Relaxed structures: Au2Al with Zn on 5 of 16 Au sites and Ga on 2 of 8 Al sites

The cell and atoms relaxed within their starting symmetry. The learned potential PET-MAD chose the sites of any additives.

The crystal (Al6Au11Ga2Zn5), relaxed in r2SCAN:
{"group": "Cm", "cell": {"a": 13.908, "b": 6.964, "c": 10.654, "beta": 130.46}, "sites": [["Al", "2a", 0.0585, 0.5, 0.7409], ["Al", "2a", 0.0617, 0, 0.7473], ["Al", "2a", 0.3004, 0.5, 0.7334], ["Al", "2a", 0.3064, 0, 0.7341], ["Al", "4b", 0.1889, 0.238, 0.256], ["Au", "2a", 0.1419, 0, 0.4058], ["Au", "2a", 0.147, 0.5, 0.4025], ["Au", "2a", 0.2117, 0, 0.0581], ["Au", "2a", 0.2229, 0.5, 0.0837], ["Au", "2a", 0.3888, 0, 0.4066], ["Au", "2a", 0.4617, 0, 0.0526], ["Au", "2a", 0.4697, 0.5, 0.053], ["Au", "4b", 0.1129, 0.2419, 0.6082], ["Au", "4b", 0.3702, 0.2588, 0.6055], ["Ga", "4b", 0.4454, 0.2412, 0.2596], ["Zn", "2a", 0.3931, 0.5, 0.4121], ["Zn", "4b", 0.0245, 0.2593, 0.9235], ["Zn", "4b", 0.2762, 0.2598, 0.9324]]}
